Relaxed point defects in ScSbO3 (R3m)

Each is one defect in a periodic cell, named by the atoms that it adds and removes. Nearby atoms may have rearranged, and its site needn't be the most stable one. Unless it was free, the lattice is the bulk crystal's, which may come from another functional.

N in place of one O atom (NO32Sb11Sc11, charge +1), loosely relaxed in r2SCAN:
55
Lattice="2.9286 -5.0725 -7.4665 2.9286 5.0725 -7.4665 8.7859 -1.6908 4.9776" pbc="T T T"
Sb 5.616 -0.085 -12.042
O 4.424 -2.623 -10.91
O 8.799 0.174 -10.855
O 4.288 2.355 -10.76
Sc 8.741 -1.678 -10.02
O 8.882 -3.093 -8.391
O 13.131 -1.047 -8.437
O 7.403 -0.87 -8.366
O 10.033 -0.761 -8.391
O 4.252 -0.741 -8.392
O 6.146 2.098 -8.004
Sc 11.669 0.027 -7.541
Sc 5.861 0.109 -7.458
Sb 2.977 -1.598 -7.101
Sb 8.756 -1.553 -7.071
N 7.003 -4.687 -6.1
O 9.887 -4.477 -5.854
O 5.703 -1.591 -5.905
O 11.642 -1.636 -5.924
O 10.389 0.673 -5.879
O 2.857 3.515 -5.932
O 4.006 -4.258 -5.797
O 7.273 0.493 -5.794
O 4.627 0.791 -5.8
Sc 11.534 -3.501 -5.067
Sc 3.001 1.699 -5.064
Sc 5.615 -3.415 -5.03
Sc 8.796 1.546 -5.032
Sb 8.431 -5.31 -4.682
Sb 11.69 -0.164 -4.57
Sb 5.86 -0.147 -4.523
O 7.173 -2.57 -3.465
O 10.391 -2.616 -3.451
O 10.173 2.527 -3.49
O 11.83 -4.869 -3.391
O 2.816 0.154 -3.392
O 8.841 0.212 -3.358
O 4.195 2.484 -3.392
O 7.496 2.562 -3.431
O 4.474 -2.666 -3.339
Sc 8.806 -1.678 -2.594
Sc 2.924 -1.67 -2.523
Sb 5.913 -3.359 -2.098
Sb 2.828 1.733 -2.116
Sb 8.88 1.827 -2.122
O 4.567 -0.784 -1.223
O 10.266 -1.015 -0.966
O 8.824 -3.224 -0.93
O 7.642 -0.862 -0.92
O 1.917 -0.715 -0.699
Sc 6.096 0.152 -0.232
Sc 0.078 0.027 -0.053
Sb 3.526 -1.261 0.34
Sb 8.953 -1.699 0.359
O 5.414 -1.783 1.35

N in place of one O atom (NO32Sb11Sc11, atomic moments summing to 0.7 μB), loosely relaxed in r2SCAN:
55
Lattice="2.9286 -5.0725 -7.4665 2.9286 5.0725 -7.4665 8.7859 -1.6908 4.9776" pbc="T T T"
Sb 5.74 -0.047 -12.03
O 4.457 -2.641 -10.878
O 8.755 0.164 -10.845
O 4.255 2.417 -10.81
Sc 8.76 -1.691 -10.036
O 8.782 -3.166 -8.396
O 13.24 -0.967 -8.389
O 7.431 -0.86 -8.382
O 10.078 -0.876 -8.386
O 4.254 -0.815 -8.4
O 5.909 2.014 -8.246
Sc 11.685 0.004 -7.535
Sc 5.855 0.12 -7.524
Sb 2.966 -1.603 -7.084
Sb 8.747 -1.627 -7.091
Sb 6.117 3.711 -7.056
N 7.154 -4.673 -6.08
O 9.938 -4.276 -5.881
O 5.811 -1.573 -5.907
O 11.706 -1.593 -5.908
O 4.551 0.741 -5.853
O 7.211 0.672 -5.858
O 10.383 0.667 -5.882
O 2.875 3.527 -5.894
O 4.139 -4.303 -5.824
Sc 11.613 -3.438 -5.053
Sc 8.812 1.616 -5.058
Sc 5.742 -3.407 -5.038
Sc 2.959 1.688 -5.049
Sb 8.617 -5.241 -4.668
Sb 5.858 -0.079 -4.578
Sb 11.71 -0.1 -4.575
O 11.751 -4.862 -3.378
O 4.486 -2.637 -3.388
O 7.167 -2.606 -3.438
O 10.403 -2.576 -3.415
O 2.887 0.159 -3.391
O 8.804 0.173 -3.382
O 4.214 2.477 -3.401
O 7.488 2.513 -3.429
O 10.166 2.459 -3.426
Sc 8.783 -1.694 -2.577
Sc 11.73 -6.715 -2.533
Sc 2.924 -1.688 -2.524
Sb 5.85 -3.364 -2.104
Sb 2.873 1.701 -2.104
Sb 8.829 1.739 -2.122
O 4.428 -0.913 -1.076
O 8.78 -3.229 -0.914
O 10.19 -0.983 -0.934
O 7.566 -0.879 -0.93
O 1.781 -0.67 -0.81
Sc 5.965 0.052 -0.156
Sb 8.856 -1.698 0.372
O 5.93 -1.665 1.475

N in place of one O atom (NO62Sb21Sc21, charge -1), relaxed in r2SCAN:
105
Lattice="8.7859 -5.0725 7.4665 0 -10.1451 -7.4665 2.9286 1.6908 -12.4441" pbc="T T T"
Sb 2.931 -8.438 -17.036
O 5.851 -8.294 -15.853
O 7.459 -11.094 -15.841
O 4.5 -5.996 -15.828
O 2.923 -3.219 -15.837
Sc 5.871 -10.141 -15.009
Sc 2.919 -5.069 -14.989
Sb 8.787 -11.882 -14.555
Sb 5.835 -6.758 -14.558
Sb 2.897 -1.68 -14.546
O 4.521 -9.397 -13.363
O 7.174 -9.39 -13.358
O 2.928 -6.612 -13.342
O 4.278 -4.321 -13.341
Sc 2.925 -8.465 -12.511
Sb 5.848 -10.16 -12.065
Sb 2.953 -5.085 -12.043
O 10.378 -12.766 -10.869
O 2.929 -9.991 -10.877
O 8.763 -9.992 -10.875
O 1.605 -7.688 -10.856
O 4.261 -7.695 -10.878
O 7.462 -7.674 -10.899
O 4.538 -2.61 -10.854
O 2.933 0.16 -10.856
O 5.85 -4.91 -10.844
Sc 8.775 -11.842 -10.026
Sc 5.872 -6.767 -10.008
Sc 2.941 -1.687 -10.012
Sb 2.945 -8.457 -9.57
Sb 8.756 -8.456 -9.58
Sb 5.87 -3.375 -9.558
O 4.269 -11.121 -8.458
O 5.945 -8.362 -8.494
O 7.471 -11.12 -8.409
O 10.113 -11.069 -8.373
O 1.315 -5.999 -8.368
O 7.13 -6.04 -8.366
O 10.35 -6.012 -8.379
O 8.758 -3.262 -8.384
O 2.955 -3.248 -8.372
O 4.267 -0.938 -8.367
O 4.459 -6.165 -8.343
Sc 5.839 -10.178 -7.591
Sc 2.933 -5.106 -7.526
Sc 8.711 -5.121 -7.545
Sb 8.777 -11.841 -7.084
Sb 5.783 -6.976 -7.051
Sb 2.948 -1.721 -7.071
N 4.583 -9.209 -6.063
O 7.304 -9.436 -5.964
O 5.839 -11.692 -5.939
O 1.309 -9.367 -5.895
O 10.423 -9.372 -5.871
O 2.87 -6.571 -5.871
O 8.813 -6.614 -5.882
O 1.587 -4.268 -5.889
O 4.243 -4.309 -5.886
O 7.477 -4.307 -5.878
O 10.131 -4.312 -5.895
O 5.855 -1.55 -5.89
Sc 2.957 -8.453 -5.083
Sc 5.859 -3.408 -5.055
Sc 8.803 -8.472 -5.049
Sb 5.818 -10.054 -4.708
Sb 8.813 -5.077 -4.596
Sb 2.9 -5.048 -4.585
O 7.201 -12.819 -3.398
O 8.831 -9.99 -3.388
O 4.23 -7.653 -3.382
O 7.461 -7.699 -3.408
O 10.125 -7.677 -3.383
O 5.856 -4.922 -3.398
O 1.294 -2.601 -3.398
O 4.513 -2.636 -3.419
O 7.172 -2.62 -3.404
Sc 8.777 -11.843 -2.56
Sc 5.857 -6.771 -2.56
Sc 2.916 -1.696 -2.572
Sb 8.792 -8.456 -2.105
Sb 5.841 -3.382 -2.111
O 8.777 -13.368 -0.907
O 7.449 -11.075 -0.917
O 5.862 -8.293 -0.914
O 4.537 -5.988 -0.899
O 7.192 -6.002 -0.912
O 10.397 -6.024 -0.89
O 2.913 -3.222 -0.906
O 8.811 -3.242 -0.912
O 1.619 -0.901 -0.914
Sc 5.847 -10.147 -0.083
Sc 2.933 -5.061 -0.058
Sc 8.795 -5.08 -0.066
Sb 8.773 -11.838 0.388
Sb 5.864 -6.764 0.387
Sb 2.963 -1.657 0.372
O 7.176 -9.393 1.57
O 8.759 -6.605 1.585
O 4.259 -4.304 1.586
O 7.449 -4.305 1.571
O 10.103 -4.316 1.591
Sc 8.759 -8.453 2.422
Sc 5.857 -3.351 2.414
Sb 8.761 -5.07 2.88
Sc 8.795 -5.071 7.398
